Relaxed crystal structures

Ti8C3N4 (I4/mmm), relaxed in r2SCAN:
{"group": "I4/mmm", "cell": {"a": 6.036, "c": 8.519}, "sites": [["Ti", "4d", 0, 0.5, 0.25], ["Ti", "4e", 0, 0, 0.2424], ["Ti", "8h", 0.2434, 0.2434, 0], ["C", "2a", 0, 0, 0], ["C", "4c", 0, 0.5, 0], ["N", "8f", 0.25, 0.25, 0.25]]}

Ti8C3N4 (C2/m), relaxed in r2SCAN:
{"group": "C2/m", "cell": {"a": 10.435, "b": 6.032, "c": 6.037, "beta": 125.16}, "sites": [["Ti", "4i", 0.2501, 0, 0.7566], ["Ti", "4i", 0.2566, 0, 0.2589], ["Ti", "8j", -0.0005, 0.2573, 0.7423], ["C", "4e", 0.25, 0.25, 0], ["C", "2d", 0, 0.5, 0.5], ["N", "2b", 0, 0.5, 0], ["N", "2c", 0, 0, 0.5], ["N", "4f", 0.25, 0.25, 0.5]]}

Ti2C (Fd-3m), relaxed in PBEsol:
{"group": "Fd-3m", "origin": 2, "cell": {"a": 8.548}, "sites": [["Ti", "32e", 0.2441, 0.2441, 0.2441], ["C", "16c", 0, 0, 0]]}

Zr8C4N (R-3m), relaxed in r2SCAN:
{"group": "R-3m", "cell": {"a": 6.644, "c": 16.151}, "sites": [["Zr", "6c", 0, 0, 0.2561], ["Zr", "18h", 0.1621, 0.8379, 0.5872], ["C", "3a", 0, 0, 0], ["C", "9e", 0.5, 0, 0], ["N", "3b", 0, 0, 0.5]]}
